Relaxed structures: amorphous Pb46Ga40Te14 oxide

A learned potential made each cell by melting and quenching, and DFT then relaxed it at 0 K.

A cell of the glass, with its volume free (Ga18O59Pb20Te6), relaxed in r2SCAN+rVV10:
103
Lattice="12.11 0 0 0 12.11 0 0 0 12.11" pbc="T T T"
O 1.393 5.338 0.06
O 6.216 2.453 0.182
Pb 0.972 2.762 0.263
O 4 7.455 0.257
O 11.017 3.774 0.51
O 6.921 6.969 0.662
Pb 1.696 8.361 0.73
Ga 1.816 11.459 0.782
O 8.354 4.154 0.856
O 2.953 10.123 1.219
Te 9.648 2.76 1.272
O 5.041 4.66 1.327
Ga 5.191 6.502 1.252
O 0.069 10.911 1.352
Ga 6.641 3.767 1.572
Pb 8.894 6.421 1.843
Ga 1.273 5.451 1.907
O 4.345 0.926 2.108
O 11.509 1.633 2.121
O 1.756 0.553 2.223
Pb 6.621 0.453 2.272
O 1.748 3.677 2.357
O 9.017 8.815 2.372
O 2.175 6.952 2.527
O 9.968 11.548 2.795
Te 11.958 12.056 2.836
O 6.948 2.547 2.971
O 9.863 3.454 3.022
O 11.875 5.494 2.993
O 7.302 5.288 3.133
O 4.964 6.999 3.077
Pb 3.743 3.491 3.461
Te 3.523 0.044 3.577
Te 9.356 9.98 3.749
Pb 0.017 3.442 3.899
Ga 3.298 6.638 3.916
O 7.7 10.75 4.045
O 5.377 0.042 4.345
Ga 6.264 6.34 4.258
Pb 11.454 7.171 4.471
O 3.017 1.527 4.612
Pb 8.316 3.864 4.574
O 2.403 5.133 4.641
O 9.645 5.905 5.014
Pb 5.901 9.622 5.037
O 7.291 7.549 5.187
O 5.179 5.407 5.396
O 3.511 7.661 5.431
O 0.842 9.439 5.383
Pb 5.794 1.794 5.774
Ga 2.483 9.075 6.033
O 3.68 10.487 6.004
Pb 9.79 0.921 6.064
O 7.599 0.713 6.323
Ga 8.496 6.651 6.284
Ga 1.684 5.186 6.364
O 0.369 6.5 6.483
Ga 4.335 6.449 6.695
O 0.986 3.587 6.938
Pb 0.021 10.815 6.904
O 9.543 11.041 7.087
O 6.686 9.932 7.202
Pb 10.768 4.018 7.377
O 8.083 5.157 7.371
Ga 7.768 11.394 7.515
O 4.908 0.721 7.647
O 3.072 5.411 7.561
Ga 3.857 11.357 7.595
O 5.416 7.291 7.844
O 9.218 7.469 7.79
O 2.247 8.376 7.787
O 10.119 1.911 8.013
Ga 0.554 7.53 8.042
Pb 2.768 2.814 8.066
O 11.72 9.101 8.307
O 2.09 11.243 8.298
Pb 6.019 4.579 8.436
Ga 5.834 8.904 8.519
O 6.918 2.59 8.902
O 4.414 10.091 8.892
Ga 8.817 5.981 9.006
Pb 9.579 9.239 9.105
Ga 2.563 9.626 9.131
Ga 5.998 1.028 9.171
O 7.487 12.034 9.227
O 10.216 4.792 9.421
O 0.684 6.509 9.549
O 1.251 2.115 9.587
Pb 8.888 1.98 9.862
Te 0.395 0.493 9.977
O 7.219 5.615 9.98
O 6.48 8.63 10.216
O 4.249 3.657 10.295
Pb 2.846 6.166 10.42
O 9.154 7.304 10.501
O 4.791 0.888 10.566
O 2.642 8.832 10.716
Ga 7.32 7.184 10.973
Pb 11.23 5.955 11.12
O 1.794 11.993 11.148
O 11.363 1.183 11.247
Te 4.433 2.393 11.666
Pb 4.678 9.576 11.702

A cell of the glass, with its volume free (Ga16O55Pb19Te6), relaxed in r2SCAN+rVV10:
96
Lattice="11.8126 0 0 0 11.8126 0 0 0 11.8126" pbc="T T T"
Pb 3.848 9.609 0.018
Ga 4.668 0.828 0.21
O 10.869 5.965 0.161
Pb 1.04 6.838 0.23
O 11.023 1.133 0.329
O 8.91 11.093 0.322
Ga 6.831 5.241 0.393
Pb 10.242 3.757 0.69
Te 3.909 4.187 0.724
O 10.728 9.189 0.659
O 6.685 7.021 0.944
Ga 7.157 10.871 0.946
O 6.386 0.799 0.982
Pb 1.467 1.399 1.177
O 3.719 11.533 1.331
O 6.406 3.756 1.36
Ga 0.443 9.928 1.377
Ga 10.051 0.222 1.645
Ga 7.171 2.257 2.023
O 3.972 8.746 2.151
O 0.295 11.597 2.233
O 8.813 1.458 2.313
O 0.314 3.202 2.322
Pb 9.338 8.857 2.522
O 7.157 9.866 2.471
Pb 5.927 7.953 2.886
O 0.543 8.898 2.894
O 9.823 10.925 3.186
O 9.001 5.806 3.3
Pb 11.179 6.243 3.362
Pb 4.353 11.325 3.534
O 3.082 1.559 3.663
Pb 2.477 8.179 3.69
O 6.778 2.331 3.81
Te 0.608 3.272 4.186
Pb 8.052 0.357 4.375
O 2.558 10.302 4.358
Pb 0.191 10.854 4.369
O 6.671 5.57 4.575
O 11.756 1.612 4.702
O 4.378 3.899 4.708
O 11.07 4.415 4.733
Ga 6.292 3.801 4.793
Te 8.322 6.633 4.877
O 10.289 7.416 5.023
Te 3.443 2.385 5.317
O 4.942 1.313 5.66
O 9.064 1.41 6.169
O 8.845 5.62 6.388
O 2.168 6.015 6.477
Te 3.99 6.2 6.468
O 6.673 3.518 6.564
Pb 2.615 9.571 6.913
Pb 11.126 1.189 7.022
O 4.543 10.607 6.987
Ga 7.723 2.173 7.149
Pb 11.053 6.308 7.13
O 7.697 8.975 7.086
Ga 4.928 0.552 7.382
O 4.133 7.867 7.485
Te 9.281 9.768 7.669
O 11.43 3.265 7.751
O 6.704 0.767 7.913
O 4.452 5.213 8.008
O 3.383 1.285 8.059
Pb 7.346 5.205 8.177
O 10.265 8.319 8.223
Pb 5.925 9.462 8.516
O 8.307 3.101 8.697
O 9.825 5.464 9.021
O 2.17 10.367 9.036
Ga 10.108 3.526 9.06
O 10.02 1.252 9.242
Pb 1.42 3.442 9.349
O 8.578 10.33 9.389
Ga 2.792 0.264 9.456
Pb 3.946 6.604 9.764
O 6.061 7.38 9.794
Pb 7.891 0.876 9.956
O 1.286 1.192 10.097
O 0.838 7.72 10.064
Ga 0.921 9.524 10.12
O 11.183 10.584 10.093
Ga 11.324 0.658 10.383
O 11.262 3.433 10.53
O 4.325 11.761 10.456
Ga 9.604 6.306 10.664
O 8.83 8.022 10.906
Ga 9.692 9.743 10.961
O 8.314 5.05 11.215
Ga 6.972 8.058 11.224
O 5.079 5.116 11.364
O 6.402 9.8 11.484
O 2.368 4.702 11.597
O 4.006 2.519 11.691
O 1.582 10.1 11.799

A cell of the glass, with its volume free (Ga18O59Pb20Te6), relaxed in r2SCAN+rVV10:
103
Lattice="12.0734 0 0 0 12.0734 0 0 0 12.0734" pbc="T T T"
Ga 2.689 8.058 0.047
O 11.471 11.512 0.237
Pb 0.11 5.938 0.338
O 1.389 9.277 0.596
O 8.88 6.811 0.82
Ga 9.882 8.323 0.906
O 4.191 8.78 0.902
Pb 3.466 11.682 1.118
Pb 6.201 3.223 1.271
O 2.013 6.746 1.343
Ga 7.096 6.973 1.275
O 9.247 9.954 1.385
O 4.246 1.572 1.78
Ga 10.606 11.134 1.809
O 11.253 7.476 1.917
Pb 9.865 2.354 2.005
Pb 7.432 11.643 2.013
O 11.744 4.639 2.065
O 6.812 5.348 2.08
O 9.52 0.288 2.615
O 0.139 1.79 2.649
O 6.709 8.272 2.597
O 7.49 2.029 2.657
O 2.5 3.873 2.654
Ga 2.743 5.741 2.687
Ga 0.705 3.494 3.009
O 4.369 6.529 2.986
Pb 0.808 8.526 2.962
Pb 4.57 8.83 3.041
Pb 9.808 5.817 3.052
Ga 3.816 2.605 3.212
O 11.759 10.673 3.189
O 5.336 3.649 3.305
Ga 5.735 5.452 3.691
O 9.274 8.053 3.725
Pb 1.092 0.217 3.852
O 1.692 6.259 4.106
O 5.92 11.103 4.146
O 9.555 2.873 4.278
Ga 7.774 2.249 4.463
Te 7.602 8.199 4.487
O 7.116 6.374 4.641
O 0.325 3.661 4.878
O 3.643 2.27 5.01
O 10.972 6.164 5.142
Pb 10.187 10.906 5.228
Ga 11.001 2.447 5.346
O 7.921 0.648 5.424
O 11.634 0.693 5.363
O 4.701 5.211 5.385
Ga 0.59 5.496 5.379
O 6.808 3.197 5.748
Ga 4.887 3.455 5.817
Pb 3.419 7.002 5.768
O 11.482 9.029 5.82
Te 6.679 11.293 5.817
Ga 10.449 7.589 6.221
O 8.579 7.946 6.287
O 5.455 0.323 6.669
Pb 8.424 5.198 6.837
O 1.681 5.978 6.785
Pb 3.309 1.043 7.072
O 10.541 2.621 7.136
O 5.63 9.074 7.067
O 4.704 2.829 7.572
O 10.552 11.397 7.66
Pb 6.879 2.143 7.839
O 10.41 6.432 7.766
Pb 0.401 9.85 7.754
Ga 11.044 1.041 8.045
O 6.745 6.706 7.962
Te 7.211 8.54 8.117
O 3.454 7.549 8.182
Pb 0.191 3.799 8.278
O 3.459 10.815 8.409
Ga 4.319 9.186 8.534
O 0.697 1.531 8.593
O 10.54 8.929 8.643
O 8.056 4.088 8.807
Te 2.176 6.448 9.066
O 0.788 7.687 9.136
O 7.254 11.428 9.405
Te 10.474 7.282 9.542
O 5.867 8.784 9.568
O 8.554 7.425 9.736
O 10.215 1.157 9.76
Pb 9.55 10.982 9.886
Pb 6.865 5.846 10.098
O 0.798 10.81 10.073
Ga 2.675 10.873 10.088
O 11.351 3.852 10.233
Pb 9.331 3.122 10.525
O 3.52 9.243 10.554
Te 6.231 0.209 10.696
Pb 0.483 1.256 10.912
O 2.734 6.663 10.877
O 2.953 0.244 11.179
O 10.835 8.679 11.375
Ga 5.295 8.98 11.424
Ga 0.102 9.957 11.571
O 6.293 7.487 11.802
O 5.672 10.825 11.808
O 7.554 0.765 11.879

A cell of the glass, with its volume free (Ga16O55Pb19Te6), relaxed in r2SCAN+rVV10:
96
Lattice="11.8325 0 0 0 11.8325 0 0 0 11.8325" pbc="T T T"
O 6.112 6.832 0.346
O 9.275 6.929 0.614
O 7.094 4.171 0.832
Ga 7.83 2.539 0.88
Pb 4.767 4.921 0.872
O 9.339 11.445 0.893
O 9.69 2.854 0.983
O 11.609 4.816 1.09
Te 6.271 8.648 1.162
Ga 0.69 6.442 1.323
O 6.283 10.778 1.291
O 2.49 6.183 1.473
O 2.985 2.847 1.641
O 4.499 8.528 1.723
Ga 7.827 11.501 1.993
Pb 4.486 1.363 2.379
O 7.865 1.496 2.452
Pb 10.279 1.422 2.619
Pb 9.732 5.321 2.566
O 3.115 10.886 2.697
O 11.565 6.941 2.84
Pb 1.304 3.367 3.089
Ga 3.127 6.431 3.179
Pb 9.481 8.908 3.18
Ga 3.904 9.307 3.346
O 4.989 6.078 3.577
O 8.215 10.749 3.657
O 2.665 1.367 3.947
O 2.695 8.05 3.898
O 5.296 2.77 3.968
O 9.876 3.168 4.064
O 2.304 5.039 4.101
O 8.02 7.294 4.117
Te 1.941 11.469 4.135
O 5.59 9.096 4.159
Ga 6.184 7.332 4.454
Ga 5.242 4.515 4.643
Pb 7.613 2.526 4.848
Pb 0.441 7.343 4.931
Pb 6.442 11.015 5.036
O 7.033 4.681 5.114
O 10.57 5.611 5.238
O 10.241 8.413 5.206
O 3.17 10.589 5.242
Ga 10.604 3.787 5.646
Ga 9.177 6.899 5.575
O 0.489 2.992 5.765
Pb 4.158 1.89 6.147
O 4.175 4.198 6.129
O 1.213 0.303 6.156
O 5.816 7.063 6.202
Pb 2.141 4.894 6.488
O 6.334 2.272 6.883
O 7.136 10.028 6.859
Te 0.52 1.631 7.309
O 8.752 6.478 7.279
O 9.98 3.565 7.374
Pb 6.723 5.446 7.489
Pb 5.342 8.757 7.527
Pb 2.336 10.335 7.536
O 2.118 2.544 7.839
O 8.534 1.059 7.948
Pb 8.923 10.478 8.075
O 3.93 11.75 8.173
O 1.477 7.654 8.29
Pb 10.641 5.815 8.364
O 3.278 5.557 8.55
Te 6.761 1.62 8.571
O 1.196 0.383 8.806
Ga 9.537 2.582 8.933
O 6.375 7.46 8.918
O 4.589 2.551 9
Ga 3.122 1.274 9.098
O 7.692 3.123 9.268
Ga 4.152 4.227 9.546
Te 2.152 6.678 9.684
O 9.939 7.55 9.766
O 7.896 10.842 10.03
O 10.188 1.182 10.13
O 10.257 4.026 10.056
O 3.58 7.792 10.196
O 5.41 5.266 10.397
Ga 5.366 7.271 10.423
Pb 0.434 0.209 10.919
O 2.784 1.096 10.911
O 2.949 4.176 10.942
Pb 7.798 5.349 10.877
Pb 5.704 11.316 10.875
Ga 8.853 0.236 11.036
O 5.862 9.058 11.193
O 7.352 1.287 11.463
Te 10.251 8.189 11.467
O 0.521 2.325 11.745
Ga 10.992 3.568 11.677
O 0.199 7.557 11.73
Ga 2.347 2.683 11.752

A cell of the glass, with its volume free (Ga18O59Pb20Te6), relaxed in r2SCAN+rVV10:
103
Lattice="11.9057 0 0 0 11.9057 0 0 0 11.9057" pbc="T T T"
Pb 3.394 10.285 0.071
O 9.672 0.372 0.211
Ga 11.335 11.487 0.445
Pb 2.307 2.052 0.657
Ga 10.858 8.398 0.672
O 5.424 9.591 0.82
O 1.003 0.256 1.119
O 5.089 3.697 1.399
Ga 9.058 6.086 1.508
O 11.195 9.998 1.541
O 5.801 0.538 1.59
Pb 5.586 7.493 1.72
Pb 2.097 7.159 1.825
Ga 8.926 0.278 1.916
O 10.467 7.202 2.041
O 7.765 7.256 2.13
Ga 6.173 10.69 2.066
O 8.357 2.066 2.294
Te 10.128 2.826 2.383
O 2.196 5.062 2.383
O 7.968 10.78 2.497
O 9.133 4.594 2.6
O 10.51 0.779 2.797
Pb 5.75 2.262 3.156
Pb 0.643 11.299 3.244
Pb 9.437 8.775 3.344
O 3.307 2.315 3.431
O 5.609 9.727 3.558
Ga 2.877 4.13 3.774
O 3.18 11.427 3.929
O 0.052 8.862 3.969
O 10.592 3.024 4.178
O 2.845 8.462 4.155
Pb 7.071 5.409 4.348
Ga 3.961 9.883 4.482
O 4.439 4.572 4.696
Ga 3.19 1.101 4.835
Pb 10.597 5.315 4.944
O 6.024 0.543 5.074
O 8.505 7.209 5.126
O 1.571 4.147 5.188
Te 1.145 8.099 5.254
Pb 6.922 10.501 5.261
O 1.383 0.997 5.448
O 8.563 4.331 5.709
Pb 8.928 2.069 5.758
Ga 0.903 2.659 5.997
O 4.843 9.898 6.136
O 4.024 1.932 6.303
Ga 4.9 3.797 6.298
O 11.296 7.619 6.342
O 1.512 9.632 6.295
O 6.238 5.398 6.533
O 11.063 2.443 6.612
Pb 5.017 7.36 6.65
Pb 0.094 11.368 6.744
Ga 5.745 1.088 6.85
Te 8.78 8.131 6.76
O 6.441 2.856 6.91
O 11.247 4.997 7.186
Pb 1.922 5.304 7.3
O 6.992 8.234 7.334
Ga 7.626 4.37 7.467
O 7.372 0.268 7.66
O 1.279 3.157 7.821
O 9.17 6.612 7.843
O 3.991 4.276 7.865
Ga 11.084 6.841 8.038
Pb 3.426 10.276 8.048
O 9.047 3.188 8.059
O 4.988 0.064 8.322
Te 10.991 3.318 8.341
O 1.559 0.019 8.351
O 10.86 1.331 8.922
O 4.551 6.9 8.878
O 11.001 8.592 8.897
Te 6.737 10.886 8.931
Pb 3.114 2.018 8.965
O 6.966 4.945 9.146
Ga 5.131 5.14 9.052
O 0.408 6.186 9.323
O 8.781 10.851 9.305
Ga 0.432 0.566 9.73
Pb 1.343 8.18 9.998
Ga 10.126 9.792 9.969
Pb 8.758 1.284 10.126
O 4.446 9.584 10.093
Pb 8.034 7.036 10.271
Ga 4.61 7.779 10.537
O 1.29 1.936 10.556
O 11.612 10.925 10.557
O 6.711 11.782 10.601
O 4.591 4.36 10.672
O 6.496 2.419 11.242
Pb 11.647 5.258 11.332
O 3.792 0.65 11.384
O 9.524 8.821 11.408
O 6.015 6.982 11.454
O 9.398 5.714 11.62
O 3.102 7.516 11.57
Ga 5.562 0.886 11.676
Te 6.085 4.173 11.819
O 0.329 7.424 11.838

A cell of the glass, with its volume free (Ga16O56Pb20Te6), relaxed in r2SCAN+rVV10:
98
Lattice="11.806 0 0 0 11.806 0 0 0 11.806" pbc="T T T"
Ga 5.103 5.293 0.179
O 3.616 10.553 0.468
Pb 0.681 9.161 0.692
Ga 2.698 0.34 0.837
Ga 4.197 8.743 0.937
Pb 5.748 11.458 0.964
Pb 9.873 5.789 1.239
O 0.924 0.245 1.325
O 4.779 6.835 1.33
O 11.184 3.917 1.413
O 2.038 5.937 1.371
O 4.418 4.206 1.632
Pb 10.087 2.03 1.763
O 5.731 9.443 1.871
Pb 9.349 9.691 1.908
O 3.972 1.072 1.971
Te 5.631 2.888 2.244
Pb 1.4 3.952 2.353
O 11.231 7.257 2.39
O 6.987 4.216 2.569
Ga 3.429 6.55 2.561
O 3.142 8.493 2.619
O 7.779 11.347 2.633
Ga 0.401 11.57 3.028
O 8.422 8.141 3.112
O 10.896 10.312 3.403
O 11.433 1.424 3.485
O 9.346 5.339 3.577
O 8.996 2.391 3.758
Pb 6.227 8.173 3.806
Te 0.455 7.11 3.92
O 5.147 2.738 4.032
Ga 8.164 4.018 3.997
Ga 3.248 9.781 3.952
O 1.855 10.993 3.96
O 0.427 5.242 4.095
O 3.212 5.895 4.202
Pb 3.2 1.185 4.281
O 4.572 11.137 4.347
Ga 9.14 6.96 4.363
Te 7.199 11.67 4.379
Ga 10.217 1.439 4.924
O 10.793 7.512 5.058
O 7.036 9.958 5.089
O 8.959 0.001 5.16
O 7.739 7.045 5.537
O 3.436 8.998 5.62
O 7.516 4.034 5.745
Pb 3.869 4.482 5.743
Pb 10.463 10.055 5.656
O 11.493 0.313 6.017
Pb 0.24 4.001 6.162
O 9.861 2.278 6.582
Ga 7.068 5.651 6.555
Pb 4.619 10.553 6.632
O 3.034 0.379 6.652
O 5.264 5.829 6.789
Pb 1.917 7.835 6.875
Ga 1.301 0.029 6.998
Pb 7.55 2.119 6.98
O 10.531 5.483 6.951
O 1.951 5.103 7.285
O 0.988 10.046 7.438
Ga 10.575 1.054 7.869
Pb 8.623 8.19 7.908
O 8.109 5.995 8.074
O 0.569 1.067 8.403
Te 9.69 4.642 8.413
O 10.123 11.028 8.409
O 3.249 8.133 8.531
O 6.722 3.416 8.644
O 10.858 8.194 8.645
O 11.523 3.81 8.71
Ga 11.567 9.907 8.839
Ga 1.321 4.759 8.979
Pb 5.024 6.899 8.956
O 9.261 1.63 9.134
Pb 3.902 2.364 9.64
Pb 2.969 10.024 9.926
O 9.969 5.694 9.955
O 2.087 3.518 10.08
O 1.043 6.252 10.074
Ga 11.157 7.095 10.092
O 7.925 8.493 10.074
Pb 8.836 11.656 10.282
O 6.86 1.2 10.443
Te 7.279 3.03 10.385
O 0.714 10.091 10.382
Pb 0.553 1.921 10.53
O 3.866 5.669 10.63
O 2.661 1.057 10.942
O 5.387 8.615 11.088
O 5.603 3.513 11.162
O 6.711 6.068 11.26
Ga 2.369 6.432 11.38
Te 7.061 7.91 11.619
O 2.642 8.252 11.587
O 10.9 7.793 11.716
